Relaxed structures from a DFT study of SiMe3Cl adsorbed on bare Si(100), with buckled dimers (p(2×2))

They can include metastable forms and reference structures, such as a clean host or a free molecule. Learned potentials proposed many of the starting structures, and made any amorphous part.

A slab (C3ClH25Si57), relaxed in r2SCAN+rVV10 with the first 32 atoms held:
86
Lattice="10.8715 0 0 0 10.8715 0 0 0 30" pbc="T T F"
H 0.814 0.797 5.007
H 6.227 0.815 5
H 1.92 1.904 5.007
H 7.338 1.927 5
H 3.515 3.532 5.007
H 8.969 3.509 5
H 4.622 4.638 5.007
H 10.08 4.62 5
H 6.25 6.233 5.007
H 0.791 6.251 5
H 7.356 7.339 5.007
H 1.903 7.362 5
H 3.533 8.945 5
H 8.951 8.968 5.007
H 4.644 10.056 5
H 10.057 10.074 5.007
Si 0 0 5.929
Si 5.436 0 5.929
Si 2.718 2.718 5.929
Si 8.154 2.718 5.929
Si 0 5.436 5.929
Si 5.436 5.436 5.929
Si 2.718 8.154 5.929
Si 8.154 8.154 5.929
Si 4.077 1.359 7.287
Si 9.513 1.359 7.287
Si 1.359 4.077 7.287
Si 6.795 4.077 7.287
Si 4.077 6.795 7.287
Si 9.513 6.795 7.287
Si 1.359 9.513 7.287
Si 6.795 9.513 7.287
Si 8.144 0.01 8.645
Si 5.484 2.67 8.64
Si 10.827 2.763 8.644
Si 2.708 5.446 8.645
Si 8.166 5.426 8.644
Si 0.046 8.108 8.642
Si 5.391 8.198 8.644
Si 2.728 10.859 8.644
Si 1.34 1.379 9.902
Si 4.101 4.052 9.896
Si 6.774 6.814 9.903
Si 9.533 9.489 9.902
Si 6.816 1.338 10.099
Si 9.492 4.099 10.1
Si 1.379 6.775 10.099
Si 4.056 9.533 10.101
Si 10.869 0 11.227
Si 2.716 2.719 11.218
Si 5.434 5.438 11.219
Si 8.153 8.154 11.231
Si 5.431 0.006 11.507
Si 8.148 2.724 11.505
Si 0.002 5.437 11.508
Si 2.717 8.152 11.509
Si 1.384 3.928 12.731
Si 4.225 6.77 12.733
Si 9.659 1.367 12.757
Si 4.08 1.523 12.76
Si 6.633 4.076 12.758
Si 9.511 6.944 12.764
Si 6.786 9.366 12.761
Si 1.211 9.517 12.761
Si 2.022 0.711 13.48
Si 7.447 6.132 13.483
Si 8.847 10.179 13.49
Si 3.347 4.805 13.682
Si 0.453 2.288 14.192
Si 5.004 3.153 14.243
Si 5.868 7.698 14.194
Si 10.42 8.608 14.211
Cl 2.433 5.696 15.762
H 3.439 2.533 16.736
H 5.562 4.742 16.769
H 1.799 2.851 17.324
C 2.859 3.029 17.518
H 5.204 6.328 17.474
Si 3.244 4.835 17.576
C 5.043 5.254 17.583
H 3.118 2.571 18.477
H 5.49 4.929 18.527
H 1.207 5.534 18.788
H 2.419 6.824 18.792
C 2.274 5.745 18.869
H 2.605 5.43 19.863

A slab (C3ClH25Si57), relaxed in r2SCAN+rVV10 with the first 32 atoms held:
86
Lattice="10.8715 0 0 0 10.8715 0 0 0 30" pbc="T T F"
H 0.814 0.797 5.007
H 6.227 0.815 5
H 1.92 1.904 5.007
H 7.338 1.927 5
H 3.515 3.532 5.007
H 8.969 3.509 5
H 4.622 4.638 5.007
H 10.08 4.62 5
H 6.25 6.233 5.007
H 0.791 6.251 5
H 7.356 7.339 5.007
H 1.903 7.362 5
H 3.533 8.945 5
H 8.951 8.968 5.007
H 4.644 10.056 5
H 10.057 10.074 5.007
Si 0 0 5.929
Si 5.436 0 5.929
Si 2.718 2.718 5.929
Si 8.154 2.718 5.929
Si 0 5.436 5.929
Si 5.436 5.436 5.929
Si 2.718 8.154 5.929
Si 8.154 8.154 5.929
Si 4.077 1.359 7.287
Si 9.513 1.359 7.287
Si 1.359 4.077 7.287
Si 6.795 4.077 7.287
Si 4.077 6.795 7.287
Si 9.513 6.795 7.287
Si 1.359 9.513 7.287
Si 6.795 9.513 7.287
Si 8.142 0.012 8.642
Si 5.481 2.67 8.638
Si 10.827 2.764 8.648
Si 2.709 5.443 8.644
Si 8.167 5.428 8.644
Si 0.046 8.105 8.639
Si 5.391 8.2 8.646
Si 2.726 10.865 8.646
Si 1.345 1.388 9.912
Si 4.102 4.051 9.897
Si 6.779 6.817 9.904
Si 9.534 9.489 9.892
Si 6.813 1.338 10.097
Si 9.488 4.1 10.104
Si 1.377 6.771 10.095
Si 4.054 9.539 10.102
Si 2.722 2.728 11.241
Si 5.444 5.43 11.213
Si 8.156 8.162 11.229
Si 0 10.864 11.216
Si 5.427 0.016 11.512
Si 8.133 2.728 11.506
Si 10.868 5.44 11.512
Si 2.717 8.148 11.498
Si 9.638 1.345 12.73
Si 4.225 6.759 12.708
Si 1.211 9.508 12.747
Si 4.098 1.543 12.785
Si 1.371 3.936 12.751
Si 6.62 4.073 12.777
Si 9.512 6.953 12.765
Si 6.774 9.362 12.76
Si 2.044 0.693 13.457
Si 7.446 6.134 13.476
Si 8.83 10.168 13.488
Si 3.336 4.815 13.692
Si 0.45 2.235 14.144
Si 5.858 7.689 14.18
Si 10.424 8.616 14.213
Si 4.993 3.174 14.298
H 10.453 4.658 15.514
Cl 2.686 6.022 15.748
H 10.222 6.279 16.207
C 10.501 5.247 16.431
H 1.945 2.857 16.689
H 9.767 4.831 17.128
Si 1.311 5.181 17.194
C 1.964 3.495 17.574
H 2.989 3.546 17.947
H 1.34 3.021 18.336
H 1.208 7.386 18.289
C 1.491 6.379 18.598
H 2.514 6.406 18.977
H 0.832 6.081 19.418

A slab (C3ClH25Si57), relaxed in r2SCAN+rVV10 with the first 32 atoms held:
86
Lattice="10.8715 0 0 0 10.8715 0 0 0 30" pbc="T T F"
H 0.814 0.797 5.007
H 6.227 0.815 5
H 1.92 1.904 5.007
H 7.338 1.927 5
H 3.515 3.532 5.007
H 8.969 3.509 5
H 4.622 4.638 5.007
H 10.08 4.62 5
H 6.25 6.233 5.007
H 0.791 6.251 5
H 7.356 7.339 5.007
H 1.903 7.362 5
H 3.533 8.945 5
H 8.951 8.968 5.007
H 4.644 10.056 5
H 10.057 10.074 5.007
Si 0 0 5.929
Si 5.436 0 5.929
Si 2.718 2.718 5.929
Si 8.154 2.718 5.929
Si 0 5.436 5.929
Si 5.436 5.436 5.929
Si 2.718 8.154 5.929
Si 8.154 8.154 5.929
Si 4.077 1.359 7.287
Si 9.513 1.359 7.287
Si 1.359 4.077 7.287
Si 6.795 4.077 7.287
Si 4.077 6.795 7.287
Si 9.513 6.795 7.287
Si 1.359 9.513 7.287
Si 6.795 9.513 7.287
Si 8.143 0.011 8.639
Si 5.481 2.673 8.643
Si 10.829 2.766 8.639
Si 2.71 5.444 8.648
Si 8.165 5.428 8.647
Si 0.048 8.106 8.646
Si 5.388 8.196 8.639
Si 2.726 10.861 8.647
Si 1.344 1.393 9.902
Si 4.101 4.053 9.909
Si 6.762 6.811 9.902
Si 9.532 9.494 9.896
Si 6.818 1.337 10.094
Si 9.506 4.105 10.095
Si 1.383 6.771 10.107
Si 4.049 9.52 10.095
Si 10.866 0.012 11.214
Si 2.714 2.727 11.24
Si 5.427 5.44 11.239
Si 8.142 8.16 11.214
Si 8.162 2.73 11.485
Si 0.016 5.431 11.525
Si 2.723 8.138 11.525
Si 5.424 10.864 11.484
Si 9.668 1.388 12.743
Si 4.092 1.502 12.746
Si 6.652 4.062 12.745
Si 9.496 6.946 12.737
Si 6.766 9.358 12.742
Si 1.208 9.53 12.737
Si 1.397 3.931 12.788
Si 4.223 6.758 12.787
Si 8.807 10.219 13.443
Si 2.034 0.709 13.481
Si 7.445 6.121 13.48
Si 3.4 4.755 13.734
Si 10.366 8.659 14.136
Si 0.454 2.269 14.214
Si 5.062 3.093 14.224
Si 5.886 7.701 14.214
H 0.031 5.761 15.222
H 2.392 8.12 15.216
Cl 3.1 5.053 16.166
C 0.046 5.849 16.31
C 2.305 8.108 16.305
H 10.103 6.518 16.597
H 1.636 8.923 16.59
H 10.731 4.857 16.73
H 3.297 8.296 16.723
Si 1.671 6.484 16.919
C 1.849 6.311 18.758
H 1.607 5.3 19.089
H 2.862 6.551 19.085
H 1.163 7.002 19.256

A slab (C3ClH25Si57), relaxed in r2SCAN+rVV10 with the first 32 atoms held:
86
Lattice="10.8715 0 0 0 10.8715 0 0 0 30" pbc="T T F"
H 0.814 0.797 5.007
H 6.227 0.815 5
H 1.92 1.904 5.007
H 7.338 1.927 5
H 3.515 3.532 5.007
H 8.969 3.509 5
H 4.622 4.638 5.007
H 10.08 4.62 5
H 6.25 6.233 5.007
H 0.791 6.251 5
H 7.356 7.339 5.007
H 1.903 7.362 5
H 3.533 8.945 5
H 8.951 8.968 5.007
H 4.644 10.056 5
H 10.057 10.074 5.007
Si 0 0 5.929
Si 5.436 0 5.929
Si 2.718 2.718 5.929
Si 8.154 2.718 5.929
Si 0 5.436 5.929
Si 5.436 5.436 5.929
Si 2.718 8.154 5.929
Si 8.154 8.154 5.929
Si 4.077 1.359 7.287
Si 9.513 1.359 7.287
Si 1.359 4.077 7.287
Si 6.795 4.077 7.287
Si 4.077 6.795 7.287
Si 9.513 6.795 7.287
Si 1.359 9.513 7.287
Si 6.795 9.513 7.287
Si 8.143 0.012 8.642
Si 5.485 2.672 8.638
Si 10.826 2.763 8.647
Si 2.711 5.445 8.644
Si 8.161 5.427 8.646
Si 0.05 8.108 8.639
Si 5.39 8.198 8.648
Si 2.727 10.859 8.644
Si 1.338 1.376 9.904
Si 4.104 4.052 9.897
Si 6.766 6.809 9.912
Si 9.537 9.491 9.892
Si 6.816 1.341 10.097
Si 9.487 4.1 10.102
Si 1.384 6.777 10.096
Si 4.055 9.538 10.104
Si 2.725 2.71 11.214
Si 5.427 5.432 11.24
Si 8.162 8.154 11.215
Si 10.864 10.869 11.229
Si 5.426 0.02 11.506
Si 8.139 2.726 11.512
Si 0.008 5.437 11.498
Si 2.715 8.157 11.512
Si 1.396 3.93 12.71
Si 9.519 6.943 12.747
Si 6.809 9.388 12.73
Si 9.664 1.38 12.76
Si 4.082 1.534 12.777
Si 6.612 4.056 12.783
Si 4.219 6.782 12.752
Si 1.202 9.514 12.765
Si 2.021 0.708 13.476
Si 7.463 6.109 13.456
Si 8.859 10.195 13.489
Si 3.341 4.817 13.694
Si 5.921 7.703 14.143
Si 0.466 2.296 14.18
Si 10.411 8.601 14.213
Si 4.982 3.16 14.298
H 3.511 8.573 15.515
Cl 2.146 5.464 15.757
H 1.883 8.799 16.197
C 2.916 8.525 16.429
H 5.312 6.218 16.698
H 3.324 9.264 17.126
Si 2.984 6.847 17.198
C 4.672 6.201 17.583
H 4.625 5.178 17.961
H 5.143 6.831 18.342
H 0.779 6.95 18.293
C 1.787 6.671 18.603
H 1.763 5.651 18.988
H 2.084 7.336 19.419

A slab (C3ClH25Si57), relaxed in r2SCAN+rVV10 with the first 32 atoms held:
86
Lattice="10.8715 0 0 0 10.8715 0 0 0 30" pbc="T T F"
H 0.814 0.797 5.007
H 6.227 0.815 5
H 1.92 1.904 5.007
H 7.338 1.927 5
H 3.515 3.532 5.007
H 8.969 3.509 5
H 4.622 4.638 5.007
H 10.08 4.62 5
H 6.25 6.233 5.007
H 0.791 6.251 5
H 7.356 7.339 5.007
H 1.903 7.362 5
H 3.533 8.945 5
H 8.951 8.968 5.007
H 4.644 10.056 5
H 10.057 10.074 5.007
Si 0 0 5.929
Si 5.436 0 5.929
Si 2.718 2.718 5.929
Si 8.154 2.718 5.929
Si 0 5.436 5.929
Si 5.436 5.436 5.929
Si 2.718 8.154 5.929
Si 8.154 8.154 5.929
Si 4.077 1.359 7.287
Si 9.513 1.359 7.287
Si 1.359 4.077 7.287
Si 6.795 4.077 7.287
Si 4.077 6.795 7.287
Si 9.513 6.795 7.287
Si 1.359 9.513 7.287
Si 6.795 9.513 7.287
Si 8.146 0.008 8.646
Si 5.479 2.675 8.639
Si 10.832 2.761 8.644
Si 8.165 5.426 8.645
Si 2.7 5.453 8.642
Si 0.047 8.107 8.642
Si 5.394 8.193 8.644
Si 2.728 10.861 8.645
Si 1.345 1.381 9.911
Si 4.093 4.06 9.889
Si 6.774 6.809 9.91
Si 9.538 9.487 9.904
Si 6.813 1.341 10.093
Si 9.5 4.103 10.094
Si 1.375 6.779 10.107
Si 4.051 9.525 10.094
Si 0.001 -0.001 11.233
Si 2.703 2.749 11.219
Si 5.405 5.451 11.218
Si 8.154 8.152 11.233
Si 8.163 2.716 11.491
Si 10.869 5.436 11.517
Si 2.718 8.156 11.517
Si 5.437 10.862 11.49
Si 4.032 1.469 12.714
Si 6.683 4.12 12.714
Si 9.661 1.361 12.757
Si 1.395 3.952 12.753
Si 4.203 6.759 12.751
Si 9.516 6.952 12.777
Si 6.792 9.364 12.756
Si 1.201 9.508 12.777
Si 1.968 0.713 13.495
Si 7.44 6.185 13.496
Si 8.846 10.178 13.498
Si 3.198 4.958 13.898
Si 4.9 3.252 13.995
Si 0.431 2.31 14.195
Si 5.843 7.723 14.195
Si 10.418 8.607 14.234
H 7.702 1.578 15.426
H 6.406 0.365 15.46
Cl 2.66 5.504 15.843
C 6.825 1.23 15.981
Si 5.553 2.599 16.16
H 7.204 4.426 16.486
H 3.613 1.099 16.568
H 7.166 0.893 16.965
C 6.309 4.083 17.011
C 4.044 1.97 17.069
H 3.27 2.737 17.136
H 5.606 4.917 17.06
H 6.604 3.826 18.032
H 4.314 1.667 18.084
